Relaxed surfaces of Tl3BSe2S (P21/m)

Miller indices refer to the conventional cell with roughly a = 6.1 Å, b = 10.3 Å, c = 6.9 Å, beta = 98.2°. A slab's termination, or an adsorbate's site, needn't be the most stable one. Unless it was free, the lattice is the bulk crystal's, which may come from another functional.

A (10-1) slab (6 B, 6 S, 12 Se and 18 Tl atoms), relaxed in r2SCAN+rVV10:
42
Lattice="8.1861 0 0 0 9.9885 0 0 0 27.0845" pbc="T T F"
Tl 3.982 5.329 7.198
Tl 3.982 9.654 7.198
S 3.692 2.497 8.033
Tl 7.412 7.491 8.317
B 5.457 2.497 8.391
Se 6.42 0.798 8.629
Se 6.42 4.196 8.629
Se 1.628 5.807 9.239
Se 1.628 9.176 9.239
B 2.602 7.491 9.543
Tl 0.578 2.497 9.701
S 4.325 7.491 10.046
Tl 3.946 0.57 10.821
Tl 3.946 4.424 10.821
Tl 7.306 5.52 11.708
Tl 7.306 9.463 11.708
S 6.94 2.497 12.442
Tl 2.457 7.491 12.726
B 0.478 2.497 12.939
Se 1.452 0.81 13.221
Se 1.452 4.184 13.221
Se 4.8 5.805 13.863
Se 4.8 9.178 13.863
B 5.773 7.491 14.145
Tl 3.795 2.497 14.358
S 7.498 7.491 14.643
Tl 7.131 0.526 15.376
Tl 7.131 4.468 15.376
Tl 2.306 5.564 16.263
Tl 2.306 9.418 16.263
S 1.926 2.497 17.039
Tl 5.674 7.491 17.384
B 3.65 2.497 17.541
Se 4.623 0.812 17.845
Se 4.623 4.182 17.845
Se 8.018 5.792 18.455
Se 8.018 9.191 18.455
B 0.795 7.491 18.693
Tl 7.026 2.497 18.768
S 2.56 7.491 19.051
Tl 2.27 0.335 19.887
Tl 2.27 4.659 19.887

A (100) slab (4 B, 4 S, 8 Se and 12 Tl atoms), relaxed in r2SCAN+rVV10:
28
Lattice="6.7894 0 0 0 9.9885 0 0 0 27.4413" pbc="T T F"
Tl 6.315 7.491 7.743
Se 1.103 5.78 9.527
Se 1.103 9.203 9.527
Tl 4.3 5.366 9.755
Tl 4.3 9.617 9.755
S 3.55 2.497 10.084
B 1.624 7.491 10.355
B 4.591 2.497 11.535
S 2.595 7.491 11.871
Tl 1.732 0.584 12.269
Tl 1.732 4.41 12.269
Se 5.14 0.814 12.4
Se 5.14 4.18 12.4
Tl 6.151 7.491 12.576
Tl 6.051 2.497 14.865
Se 0.273 5.808 15.041
Se 0.273 9.174 15.041
Tl 3.681 5.579 15.172
Tl 3.681 9.404 15.172
S 2.818 2.497 15.571
B 0.822 7.491 15.906
B 3.788 2.497 17.086
S 1.863 7.491 17.357
Tl 1.113 0.372 17.686
Tl 1.113 4.622 17.686
Se 4.31 0.786 17.915
Se 4.31 4.209 17.915
Tl 5.888 2.497 19.699
